Relaxed structures from a DFT study of these cases:
- the reaction O-H* + MoF6 → O-MoF5* + HF at a full inhibitor layer of (dimethylamino)trimethylsilane (bound by SiMe3(NMe2) + H* → SiC3H9* + C2H7N; 2.7 per nm²), less one molecule per cell, on amorphous Al2O3 with 7.2 OH per nm²
- MoF6 adsorbed on a full inhibitor layer of (dimethylamino)trimethylsilane (bound by SiMe3(NMe2) + H* → SiC3H9* + C2H7N; 2.7 per nm²), less one molecule per cell, on amorphous Al2O3 with 7.2 OH per nm²
- the reaction O-[C3H9Si]* + MoF6 → O-MoF5* + [C3H9Si]F at a full inhibitor layer of (dimethylamino)trimethylsilane (bound by SiMe3(NMe2) + H* → SiC3H9* + C2H7N; 2.7 per nm²), less one molecule per cell, on amorphous Al2O3 with 7.2 OH per nm²
- MoF6 adsorbed on a full inhibitor layer of (dimethylamino)trimethylsilane (bound by SiMe3(NMe2) + H* → SiC3H9* + C2H7N; 2.7 per nm²) on amorphous Al2O3 with 7.2 OH per nm²
- the reaction O-[C3H9Si]* + MoF6 → O-MoF5* + [C3H9Si]F at a full inhibitor layer of (dimethylamino)trimethylsilane (bound by SiMe3(NMe2) + H* → SiC3H9* + C2H7N; 2.7 per nm²) on amorphous Al2O3 with 7.2 OH per nm²
- the reaction MoF6 → MoF5* + F* at a full inhibitor layer of (dimethylamino)trimethylsilane (bound by SiMe3(NMe2) + H* → SiC3H9* + C2H7N; 2.7 per nm²) on amorphous Al2O3 with 7.2 OH per nm²

They can include metastable forms and reference structures, such as a clean host or a free molecule. Learned potentials proposed many of the starting structures, and made any amorphous part.

A slab (Al36C6F6H30MoO61Si2), relaxed in r2SCAN+rVV10 with the first 52 atoms held:
142
Lattice="10.3634 0 0 -0.0736 10.699 0 0 0 27.5" pbc="T T F"
H 0.559 4.656 6
H 9.607 0.713 6.199
H 5.632 10.403 6.731
O 0.467 5.129 6.829
O 9.748 10.666 6.761
H 9.216 6.821 7.071
O 5.081 10.394 7.52
H 5.85 3.325 7.611
H 1.074 0.032 7.696
O 8.667 6.339 7.703
O 9.895 2.857 7.856
O 7.309 9.059 7.923
O 7.394 1.112 8.008
O 5.21 2.731 8.013
O 2.407 3.369 8.13
Al 9.449 4.684 8.081
Al 1.776 5.05 8.104
O 2.843 6.349 8.106
Al 8.641 10.293 8.097
O 1.708 0.529 8.281
Al 1.059 2.227 8.485
Al 5.694 1.061 8.626
O 7.882 4.029 8.639
O 9.609 8.793 8.656
Al 8.473 2.212 8.85
Al 5.698 9.097 8.78
Al 8.071 7.672 8.858
O 3.776 9.044 9.201
Al 3.864 3.176 9.336
O 0.419 4.942 9.326
O 9.387 0.712 9.424
Al 3.141 7.388 9.432
O 4.031 1.361 9.509
O 6.329 7.542 9.528
Al 2.936 10.63 9.5
O 5.972 10.427 9.972
Al 6.879 4.149 10.114
O 0.801 2.328 10.245
O 5.134 4.168 10.174
Al 10.305 8.272 10.16
O 1.593 7.613 10.329
O 9.011 7.104 10.36
O 7.605 2.534 10.503
O 2.728 4.054 10.619
Al 0.226 0.58 10.739
O 4.096 6.629 10.674
Al 0.954 4.024 10.781
O 1.936 10.629 10.955
O 7.274 5.504 11.122
Al 5.875 6.843 11.183
O 9.971 9.604 11.252
Al 4.009 4.947 11.604
Al 5.88 10.123 11.647
Al 8.89 5.927 11.702
O 10.072 4.561 11.955
Al 8.004 1.815 12.093
Al 1.996 7.276 12.08
O 9.729 1.313 12.202
O 6.373 8.454 12.196
O 4.382 10.525 12.539
O 6.88 0.548 12.577
O 2.479 5.649 12.563
O 5.232 5.97 12.615
O 0.294 7.45 12.676
Al 2.54 10.4 12.685
O 4.49 3.596 12.816
Al 10.102 9.147 12.898
O 2.753 8.532 13.073
O 7.59 3.112 13.173
O 2.305 1.435 13.304
O 8.64 5.945 13.506
O 0.889 10.245 13.531
Al 0.372 1.237 13.717
Al 3.505 2.545 13.805
Al 6.009 3.33 13.821
Al 9.722 4.372 13.829
Al 7.086 8.527 13.876
O 8.837 8.627 13.968
Al 5.347 0.21 14.075
O 0.234 2.908 14.345
Al 2.27 5.385 14.295
Al 5.155 6.149 14.318
O 5.045 1.892 14.511
O 0.576 5.558 14.545
Al 9.962 7.071 14.459
H 1.619 3.341 14.847
O 2.584 3.711 14.807
O 6.516 7.145 14.772
O 6.635 10.004 14.798
O 9.431 0.867 14.949
O 6.038 4.723 14.93
O 3.503 6.561 14.859
Al 2.869 8.33 14.927
O 3.857 9.928 14.997
Al 7.655 5.638 15.092
O 1.01 8.094 15.217
O 8.654 4.172 15.328
Al 8.047 10.676 15.712
Al 9.262 2.541 15.778
O 8.864 6.765 15.936
H 3.886 10.174 15.946
H 0.714 8.641 15.958
O 7.644 1.626 16.329
H 8.562 7.592 16.361
O 3.01 8.246 16.817
O 8.529 9.489 16.863
F 5.527 8.582 16.992
H 7.076 1.87 17.062
H 0.751 5.673 17.069
H 2.575 7.427 17.098
O 10.229 2.657 17.191
H 2.219 4.72 17.418
H 1.236 9.629 17.6
F 3.989 10.303 17.631
H 0.641 0.577 17.675
C 1.28 5.098 17.834
C 0.582 10.299 18.164
H 8.422 4.931 18.326
F 4.237 6.744 18.304
Si 0.195 3.675 18.42
Mo 4.364 8.608 18.438
Si 9.221 9.626 18.367
H 9.875 7.243 18.515
H 1.53 5.759 18.669
H 8.375 1.123 19.037
C 8.953 4.361 19.094
C 9.289 7.932 19.127
H 1.065 10.423 19.137
H 8.295 7.502 19.258
F 5.904 8.048 19.296
F 2.737 8.345 19.278
C 8.289 0.1 19.413
H 2.019 2.301 19.396
H 8.298 3.556 19.436
H 7.159 10.521 19.447
C 1.101 2.763 19.769
F 4.534 9.811 19.833
H 9.114 5.032 19.94
H 9.767 7.979 20.109
H 0.483 1.97 20.197
H 8.652 0.106 20.444
H 1.376 3.443 20.579

A slab (Al36C6H30O61Si2), relaxed in r2SCAN+rVV10 with the first 52 atoms held:
135
Lattice="10.3634 0 0 -0.0736 10.699 0 0 0 27.5" pbc="T T F"
H 0.559 4.656 6
H 9.607 0.713 6.199
H 5.632 10.403 6.731
O 0.467 5.129 6.829
O 9.748 10.666 6.761
H 9.216 6.821 7.071
O 5.081 10.394 7.52
H 5.85 3.325 7.611
H 1.074 0.032 7.696
O 8.667 6.339 7.703
O 9.895 2.857 7.856
O 7.309 9.059 7.923
O 7.394 1.112 8.008
O 5.21 2.731 8.013
O 2.407 3.369 8.13
Al 9.449 4.684 8.081
Al 1.776 5.05 8.104
O 2.843 6.349 8.106
Al 8.641 10.293 8.097
O 1.708 0.529 8.281
Al 1.059 2.227 8.485
Al 5.694 1.061 8.626
O 7.882 4.029 8.639
O 9.609 8.793 8.656
Al 8.473 2.212 8.85
Al 5.698 9.097 8.78
Al 8.071 7.672 8.858
O 3.776 9.044 9.201
Al 3.864 3.176 9.336
O 0.419 4.942 9.326
O 9.387 0.712 9.424
Al 3.141 7.388 9.432
O 4.031 1.361 9.509
O 6.329 7.542 9.528
Al 2.936 10.63 9.5
O 5.972 10.427 9.972
Al 6.879 4.149 10.114
O 0.801 2.328 10.245
O 5.134 4.168 10.174
Al 10.305 8.272 10.16
O 1.593 7.613 10.329
O 9.011 7.104 10.36
O 7.605 2.534 10.503
O 2.728 4.054 10.619
Al 0.226 0.58 10.739
O 4.096 6.629 10.674
Al 0.954 4.024 10.781
O 1.936 10.629 10.955
O 7.274 5.504 11.122
Al 5.875 6.843 11.183
O 9.971 9.604 11.252
Al 4.009 4.947 11.604
Al 5.878 10.122 11.642
Al 8.892 5.928 11.702
O 10.066 4.554 11.954
Al 8.006 1.816 12.092
Al 1.994 7.276 12.081
O 9.727 1.311 12.205
O 6.37 8.454 12.197
O 4.381 10.546 12.504
O 6.871 0.554 12.586
O 2.476 5.648 12.564
O 5.237 5.973 12.618
O 0.285 7.44 12.672
Al 2.547 10.397 12.687
O 4.491 3.601 12.81
Al 10.1 9.142 12.902
O 2.753 8.528 13.07
O 7.605 3.121 13.174
O 2.299 1.441 13.303
O 8.627 5.937 13.507
O 0.892 10.239 13.526
Al 0.377 1.225 13.718
Al 3.507 2.547 13.799
Al 6.013 3.341 13.809
Al 9.703 4.351 13.825
Al 7.076 8.519 13.876
Al 5.364 0.233 14.042
O 8.827 8.619 13.966
Al 2.259 5.39 14.298
Al 5.145 6.152 14.321
O 0.218 2.891 14.36
O 5.061 1.912 14.502
O 0.559 5.529 14.538
Al 9.962 7.055 14.451
H 1.619 3.335 14.843
O 2.579 3.709 14.805
O 6.502 7.152 14.802
O 6.628 9.995 14.796
O 6.039 4.725 14.93
O 3.501 6.541 14.871
Al 2.865 8.334 14.939
O 3.893 9.999 14.914
O 9.434 0.841 14.954
Al 7.654 5.632 15.089
O 1.001 8.052 15.187
O 8.649 4.164 15.346
Al 8.041 10.662 15.698
Al 9.254 2.52 15.769
O 8.862 6.758 15.939
H 3.926 10.055 15.886
H 0.83 8.394 16.075
O 7.623 1.617 16.292
H 8.553 7.596 16.335
O 3.116 8.547 16.683
O 8.459 9.487 16.89
H 7.01 1.889 16.976
H 0.672 5.6 17.124
O 10.176 2.573 17.222
H 3.041 7.791 17.265
H 2.126 4.652 17.5
H 0.664 0.376 17.854
C 1.178 5.023 17.903
H 1.178 9.403 17.856
H 8.3 4.813 18.311
Si 9.087 9.569 18.416
C 0.505 10.106 18.356
Si 0.094 3.594 18.454
H 9.504 7.13 18.606
H 1.406 5.692 18.738
H 8.304 1.11 19.012
C 8.827 4.263 19.096
H 7.91 7.539 19.239
C 8.949 7.875 19.179
C 8.181 0.106 19.422
H 8.18 3.45 19.437
H 0.891 10.23 19.372
H 7.042 10.56 19.438
H 1.894 2.23 19.49
C 0.964 2.687 19.838
H 8.962 4.947 19.937
H 0.337 1.89 20.244
H 9.354 7.875 20.195
H 8.527 0.132 20.458
H 1.21 3.369 20.656

A slab (Al36C6H30O61Si2), relaxed in r2SCAN+rVV10 with the first 52 atoms held:
135
Lattice="10.3634 0 0 -0.0736 10.699 0 0 0 27.5" pbc="T T F"
H 0.559 4.656 6
H 9.607 0.713 6.199
H 5.632 10.403 6.731
O 0.467 5.129 6.829
O 9.748 10.666 6.761
H 9.216 6.821 7.071
O 5.081 10.394 7.52
H 5.85 3.325 7.611
H 1.074 0.032 7.696
O 8.667 6.339 7.703
O 9.895 2.857 7.856
O 7.309 9.059 7.923
O 7.394 1.112 8.008
O 5.21 2.731 8.013
O 2.407 3.369 8.13
Al 9.449 4.684 8.081
Al 1.776 5.05 8.104
O 2.843 6.349 8.106
Al 8.641 10.293 8.097
O 1.708 0.529 8.281
Al 1.059 2.227 8.485
Al 5.694 1.061 8.626
O 7.882 4.029 8.639
O 9.609 8.793 8.656
Al 8.473 2.212 8.85
Al 5.698 9.097 8.78
Al 8.071 7.672 8.858
O 3.776 9.044 9.201
Al 3.864 3.176 9.336
O 0.419 4.942 9.326
O 9.387 0.712 9.424
Al 3.141 7.388 9.432
O 4.031 1.361 9.509
O 6.329 7.542 9.528
Al 2.936 10.63 9.5
O 5.972 10.427 9.972
Al 6.879 4.149 10.114
O 0.801 2.328 10.245
O 5.134 4.168 10.174
Al 10.305 8.272 10.16
O 1.593 7.613 10.329
O 9.011 7.104 10.36
O 7.605 2.534 10.503
O 2.728 4.054 10.619
Al 0.226 0.58 10.739
O 4.096 6.629 10.674
Al 0.954 4.024 10.781
O 1.936 10.629 10.955
O 7.274 5.504 11.122
Al 5.875 6.843 11.183
O 9.971 9.604 11.252
Al 4.009 4.947 11.604
Al 5.879 10.122 11.643
Al 8.892 5.928 11.702
O 10.067 4.554 11.955
Al 8.006 1.816 12.092
Al 1.995 7.278 12.082
O 9.728 1.312 12.203
O 6.369 8.454 12.197
O 4.381 10.546 12.505
O 6.873 0.553 12.585
O 2.477 5.65 12.566
O 5.237 5.973 12.618
O 0.286 7.442 12.673
Al 2.548 10.398 12.687
O 4.49 3.602 12.81
Al 10.099 9.143 12.902
O 2.754 8.529 13.07
O 7.603 3.119 13.174
O 2.299 1.443 13.3
O 8.628 5.938 13.507
O 0.894 10.239 13.524
Al 0.379 1.226 13.717
Al 3.506 2.548 13.799
Al 6.013 3.341 13.809
Al 9.706 4.352 13.826
Al 7.075 8.519 13.876
Al 5.361 0.233 14.045
O 8.825 8.621 13.965
Al 2.26 5.392 14.3
Al 5.145 6.152 14.321
O 0.218 2.89 14.36
O 5.059 1.913 14.5
O 0.56 5.529 14.541
Al 9.963 7.056 14.451
O 2.583 3.711 14.809
O 6.502 7.152 14.802
O 6.624 9.994 14.799
O 9.434 0.839 14.949
H 1.625 3.338 14.852
O 6.039 4.725 14.93
O 3.502 6.543 14.875
Al 2.863 8.338 14.94
O 3.886 10.001 14.915
Al 7.654 5.633 15.09
O 1 8.054 15.188
O 8.65 4.164 15.344
Al 8.043 10.658 15.695
Al 9.252 2.518 15.766
O 8.862 6.76 15.938
H 3.917 10.063 15.886
H 0.836 8.375 16.084
O 7.624 1.613 16.29
H 8.555 7.599 16.333
O 3.101 8.555 16.687
O 8.461 9.477 16.881
H 7.029 1.878 16.993
H 0.641 5.6 17.13
O 10.171 2.572 17.222
H 3.053 7.795 17.268
H 2.087 4.678 17.591
H 0.64 0.341 17.917
C 1.116 5.042 17.941
H 1.124 9.36 17.964
H 8.242 4.823 18.202
Si 9.025 9.566 18.432
C 0.45 10.083 18.434
Si 0.023 3.606 18.458
H 9.411 7.128 18.647
H 1.295 5.727 18.776
H 8.28 1.127 18.991
C 8.721 4.268 19.014
H 7.798 7.551 19.223
C 8.841 7.879 19.199
H 8.054 3.454 19.31
H 6.942 10.615 19.296
C 8.087 0.123 19.376
H 0.807 10.22 19.459
H 1.778 2.264 19.592
C 0.831 2.721 19.89
H 8.807 4.946 19.865
H 9.211 7.881 20.227
H 0.19 1.927 20.28
H 8.343 0.127 20.438
H 1.037 3.415 20.709

A slab (Al36C6H30O61Si2), relaxed in r2SCAN+rVV10 with the first 52 atoms held:
135
Lattice="10.3634 0 0 -0.0736 10.699 0 0 0 27.5" pbc="T T F"
H 0.559 4.656 6
H 9.607 0.713 6.199
H 5.632 10.403 6.731
O 0.467 5.129 6.829
O 9.748 10.666 6.761
H 9.216 6.821 7.071
O 5.081 10.394 7.52
H 5.85 3.325 7.611
H 1.074 0.032 7.696
O 8.667 6.339 7.703
O 9.895 2.857 7.856
O 7.309 9.059 7.923
O 7.394 1.112 8.008
O 5.21 2.731 8.013
O 2.407 3.369 8.13
Al 9.449 4.684 8.081
Al 1.776 5.05 8.104
O 2.843 6.349 8.106
Al 8.641 10.293 8.097
O 1.708 0.529 8.281
Al 1.059 2.227 8.485
Al 5.694 1.061 8.626
O 7.882 4.029 8.639
O 9.609 8.793 8.656
Al 8.473 2.212 8.85
Al 5.698 9.097 8.78
Al 8.071 7.672 8.858
O 3.776 9.044 9.201
Al 3.864 3.176 9.336
O 0.419 4.942 9.326
O 9.387 0.712 9.424
Al 3.141 7.388 9.432
O 4.031 1.361 9.509
O 6.329 7.542 9.528
Al 2.936 10.63 9.5
O 5.972 10.427 9.972
Al 6.879 4.149 10.114
O 0.801 2.328 10.245
O 5.134 4.168 10.174
Al 10.305 8.272 10.16
O 1.593 7.613 10.329
O 9.011 7.104 10.36
O 7.605 2.534 10.503
O 2.728 4.054 10.619
Al 0.226 0.58 10.739
O 4.096 6.629 10.674
Al 0.954 4.024 10.781
O 1.936 10.629 10.955
O 7.274 5.504 11.122
Al 5.875 6.843 11.183
O 9.971 9.604 11.252
Al 4.009 4.947 11.604
Al 5.879 10.122 11.641
Al 8.893 5.927 11.702
O 10.065 4.551 11.953
Al 8.007 1.817 12.091
Al 1.993 7.276 12.081
O 9.727 1.312 12.203
O 6.368 8.455 12.198
O 4.38 10.544 12.501
O 6.871 0.558 12.58
O 2.479 5.65 12.568
O 5.236 5.975 12.621
O 0.28 7.434 12.668
Al 2.546 10.395 12.687
O 4.496 3.598 12.802
Al 10.098 9.138 12.902
O 2.747 8.53 13.072
O 7.608 3.122 13.176
O 2.299 1.438 13.297
O 8.623 5.927 13.508
O 0.889 10.236 13.527
Al 0.375 1.221 13.716
Al 3.507 2.546 13.788
Al 6.013 3.342 13.806
Al 9.698 4.341 13.824
Al 7.072 8.522 13.879
Al 5.356 0.234 14.04
O 8.823 8.612 13.963
Al 2.259 5.395 14.303
Al 5.142 6.159 14.324
O 0.22 2.885 14.359
Al 9.957 7.045 14.448
O 5.059 1.914 14.497
O 0.556 5.521 14.534
H 1.62 3.335 14.831
O 2.581 3.709 14.791
O 6.502 7.154 14.806
O 6.623 10.005 14.792
O 9.427 0.837 14.95
O 6.036 4.726 14.928
O 3.498 6.553 14.88
Al 2.85 8.344 14.946
O 3.884 10.002 14.908
Al 7.652 5.623 15.091
O 0.987 8.043 15.188
O 8.65 4.153 15.353
Al 8.037 10.662 15.703
Al 9.271 2.514 15.781
O 8.86 6.75 15.941
H 3.895 10.086 15.878
H 0.815 8.374 16.08
O 7.649 1.61 16.335
H 8.537 7.603 16.291
O 3.058 8.604 16.692
O 8.407 9.44 16.859
H 0.98 5.505 17.036
H 7.095 1.865 17.073
O 10.233 2.562 17.209
H 2.915 7.883 17.306
H 2.4 4.49 17.373
C 1.483 4.905 17.8
H 8.686 4.975 18.338
H 0.095 7.637 18.267
Si 0.326 3.556 18.407
H 0.722 9.294 18.4
Si 8.6 9.248 18.482
H 1.765 5.567 18.624
H 7.484 7.032 18.587
H 6.324 8.342 18.835
C -0.037 8.6 18.773
H 9.025 0.963 18.889
C 9.178 4.397 19.126
C 7.338 8.003 19.066
C 8.409 0.183 19.343
H 7.36 0.493 19.284
H 2.066 2.03 19.283
H 8.459 3.671 19.516
C 1.215 2.561 19.717
H 0.162 8.433 19.835
H 9.425 5.088 19.936
H 7.4 7.842 20.145
H 0.559 1.815 20.172
H 8.665 0.122 20.404
H 1.594 3.202 20.517

A slab (Al36C6F6H30MoO61Si2), relaxed in r2SCAN+rVV10 with the first 52 atoms held:
142
Lattice="10.3634 0 0 -0.0736 10.699 0 0 0 27.5" pbc="T T F"
H 0.559 4.656 6
H 9.607 0.713 6.199
H 5.632 10.403 6.731
O 0.467 5.129 6.829
O 9.748 10.666 6.761
H 9.216 6.821 7.071
O 5.081 10.394 7.52
H 5.85 3.325 7.611
H 1.074 0.032 7.696
O 8.667 6.339 7.703
O 9.895 2.857 7.856
O 7.309 9.059 7.923
O 7.394 1.112 8.008
O 5.21 2.731 8.013
O 2.407 3.369 8.13
Al 9.449 4.684 8.081
Al 1.776 5.05 8.104
O 2.843 6.349 8.106
Al 8.641 10.293 8.097
O 1.708 0.529 8.281
Al 1.059 2.227 8.485
Al 5.694 1.061 8.626
O 7.882 4.029 8.639
O 9.609 8.793 8.656
Al 8.473 2.212 8.85
Al 5.698 9.097 8.78
Al 8.071 7.672 8.858
O 3.776 9.044 9.201
Al 3.864 3.176 9.336
O 0.419 4.942 9.326
O 9.387 0.712 9.424
Al 3.141 7.388 9.432
O 4.031 1.361 9.509
O 6.329 7.542 9.528
Al 2.936 10.63 9.5
O 5.972 10.427 9.972
Al 6.879 4.149 10.114
O 0.801 2.328 10.245
O 5.134 4.168 10.174
Al 10.305 8.272 10.16
O 1.593 7.613 10.329
O 9.011 7.104 10.36
O 7.605 2.534 10.503
O 2.728 4.054 10.619
Al 0.226 0.58 10.739
O 4.096 6.629 10.674
Al 0.954 4.024 10.781
O 1.936 10.629 10.955
O 7.274 5.504 11.122
Al 5.875 6.843 11.183
O 9.971 9.604 11.252
Al 4.009 4.947 11.604
Al 5.889 10.113 11.637
Al 8.888 5.921 11.707
O 10.077 4.563 11.962
Al 8.003 1.826 12.096
Al 1.999 7.27 12.073
O 9.722 1.31 12.202
O 6.387 8.448 12.186
O 4.386 10.527 12.493
O 6.854 0.574 12.57
O 2.486 5.651 12.578
O 5.235 5.982 12.619
O 0.312 7.462 12.701
Al 2.551 10.414 12.698
O 4.49 3.613 12.816
Al 10.102 9.157 12.9
O 2.766 8.527 13.046
O 7.59 3.124 13.177
O 2.293 1.456 13.284
O 8.638 5.943 13.513
O 0.895 10.245 13.54
Al 0.354 1.232 13.728
Al 3.491 2.565 13.794
Al 6.007 3.341 13.826
Al 9.72 4.365 13.85
Al 7.089 8.513 13.868
Al 5.365 0.254 14.007
O 8.84 8.62 13.965
Al 2.269 5.402 14.315
Al 5.159 6.155 14.321
O 0.223 2.896 14.367
O 5.033 1.909 14.493
Al 9.976 7.078 14.469
O 0.573 5.559 14.556
O 6.595 9.989 14.74
H 1.606 3.346 14.847
O 2.573 3.721 14.805
O 6.506 7.159 14.806
O 9.386 0.843 14.931
O 6.042 4.733 14.933
O 3.51 6.589 14.869
Al 2.87 8.348 14.874
O 3.716 10.048 14.88
Al 7.663 5.638 15.108
O 1.073 8.09 15.267
O 8.653 4.168 15.352
H 3.537 10.49 15.732
Al 7.981 10.672 15.7
Al 9.205 2.505 15.797
O 8.872 6.781 15.935
H 0.803 8.51 16.097
O 7.578 1.611 16.297
H 8.548 7.622 16.321
O 3.367 8.371 16.771
O 8.409 9.426 16.814
H 6.942 1.813 17.002
O 10.176 2.509 17.21
H 0.66 5.517 17.159
F 5.609 9.757 17.203
H 2.177 4.616 17.389
F 3.326 0.045 17.491
H 0.631 10.606 17.513
C 1.246 4.931 17.872
H 0.97 8.887 17.91
Mo 4.115 9.165 18.135
F 5.633 1.934 18.246
C 0.441 9.795 18.221
Si 8.98 9.456 18.367
Si 0.261 3.445 18.465
H 9.265 7.004 18.602
H 5.333 1.184 18.736
H 8.437 4.602 18.679
H 1.515 5.581 18.71
F 5.206 7.808 18.725
H 8.362 1.069 18.916
H 2.166 1.991 19.097
C 8.716 7.783 19.135
H 7.662 7.5 19.157
H 0.893 10.086 19.17
C 8.245 0.089 19.381
C 9.103 4.066 19.362
F 2.905 8.701 19.428
F 4.731 10.466 19.424
H 7.108 10.599 19.536
C 1.323 2.443 19.627
H 8.533 3.245 19.804
H 0.749 1.638 20.091
H 9.363 4.758 20.168
H 9.076 7.784 20.168
H 8.715 0.136 20.367
H 1.729 3.065 20.429

A slab (Al36C6F5H29MoO61Si2), relaxed in r2SCAN+rVV10 with the first 52 atoms held:
140
Lattice="10.3634 0 0 -0.0736 10.699 0 0 0 27.5" pbc="T T F"
H 0.559 4.656 6
H 9.607 0.713 6.199
H 5.632 10.403 6.731
O 0.467 5.129 6.829
O 9.748 10.666 6.761
H 9.216 6.821 7.071
O 5.081 10.394 7.52
H 5.85 3.325 7.611
H 1.074 0.032 7.696
O 8.667 6.339 7.703
O 9.895 2.857 7.856
O 7.309 9.059 7.923
O 7.394 1.112 8.008
O 5.21 2.731 8.013
O 2.407 3.369 8.13
Al 9.449 4.684 8.081
Al 1.776 5.05 8.104
O 2.843 6.349 8.106
Al 8.641 10.293 8.097
O 1.708 0.529 8.281
Al 1.059 2.227 8.485
Al 5.694 1.061 8.626
O 7.882 4.029 8.639
O 9.609 8.793 8.656
Al 8.473 2.212 8.85
Al 5.698 9.097 8.78
Al 8.071 7.672 8.858
O 3.776 9.044 9.201
Al 3.864 3.176 9.336
O 0.419 4.942 9.326
O 9.387 0.712 9.424
Al 3.141 7.388 9.432
O 4.031 1.361 9.509
O 6.329 7.542 9.528
Al 2.936 10.63 9.5
O 5.972 10.427 9.972
Al 6.879 4.149 10.114
O 0.801 2.328 10.245
O 5.134 4.168 10.174
Al 10.305 8.272 10.16
O 1.593 7.613 10.329
O 9.011 7.104 10.36
O 7.605 2.534 10.503
O 2.728 4.054 10.619
Al 0.226 0.58 10.739
O 4.096 6.629 10.674
Al 0.954 4.024 10.781
O 1.936 10.629 10.955
O 7.274 5.504 11.122
Al 5.875 6.843 11.183
O 9.971 9.604 11.252
Al 4.009 4.947 11.604
Al 5.874 10.118 11.639
Al 8.89 5.921 11.705
O 10.077 4.56 11.958
Al 8.003 1.818 12.095
Al 2.005 7.277 12.079
O 9.726 1.31 12.202
O 6.379 8.458 12.187
O 4.378 10.539 12.518
O 6.86 0.557 12.577
O 2.487 5.653 12.574
O 5.233 5.977 12.619
O 0.314 7.458 12.693
Al 2.542 10.414 12.675
O 4.493 3.602 12.816
Al 10.11 9.152 12.9
O 2.758 8.544 13.061
O 7.593 3.114 13.176
O 2.308 1.442 13.304
O 8.65 5.94 13.51
O 0.898 10.248 13.531
Al 0.366 1.234 13.724
Al 3.509 2.551 13.806
Al 6.012 3.341 13.823
Al 9.729 4.369 13.843
Al 7.1 8.527 13.863
Al 5.387 0.233 14.031
O 8.849 8.623 13.964
Al 2.278 5.398 14.311
Al 5.169 6.16 14.327
O 0.231 2.899 14.36
O 5.052 1.899 14.502
Al 9.979 7.074 14.463
O 0.582 5.553 14.553
O 2.592 3.719 14.813
O 6.535 7.154 14.763
O 6.641 9.997 14.779
O 9.409 0.85 14.937
H 1.631 3.346 14.863
O 6.048 4.731 14.932
O 3.516 6.58 14.862
Al 2.88 8.334 14.898
O 3.934 9.894 14.976
Al 7.666 5.643 15.106
O 1.057 8.086 15.241
O 8.66 4.168 15.344
Al 8.032 10.662 15.718
Al 9.241 2.517 15.78
O 8.881 6.775 15.936
H 4.168 10.029 15.915
H 0.82 8.415 16.119
O 7.611 1.611 16.313
H 8.565 7.607 16.345
O 3.167 8.295 16.804
O 8.468 9.444 16.853
H 7.072 1.83 17.075
H 0.629 5.546 17.13
O 10.181 2.537 17.215
F 5.371 7.036 17.298
F 5.095 9.805 17.395
H 2.104 4.653 17.562
H 0.684 0.231 17.735
C 1.131 4.994 17.929
H 1.104 9.221 17.892
Mo 4.267 8.262 18.183
H 8.266 4.748 18.303
C 0.481 10.014 18.319
Si 9.049 9.512 18.405
Si 0.072 3.547 18.47
H 9.571 7.105 18.62
H 1.32 5.68 18.758
H 8.404 1.088 19.02
C 8.787 4.191 19.088
F 3.525 6.87 19.121
H 7.906 7.429 19.121
C 8.927 7.813 19.146
F 3.317 9.397 19.276
H 0.89 10.201 19.315
H 7.01 10.617 19.276
C 8.159 0.083 19.372
H 8.136 3.376 19.416
F 5.717 8.411 19.359
H 1.871 2.178 19.494
C 0.937 2.626 19.843
H 8.905 4.871 19.935
H 0.313 1.823 20.241
H 9.247 7.83 20.192
H 8.405 0.041 20.435
H 1.181 3.299 20.67
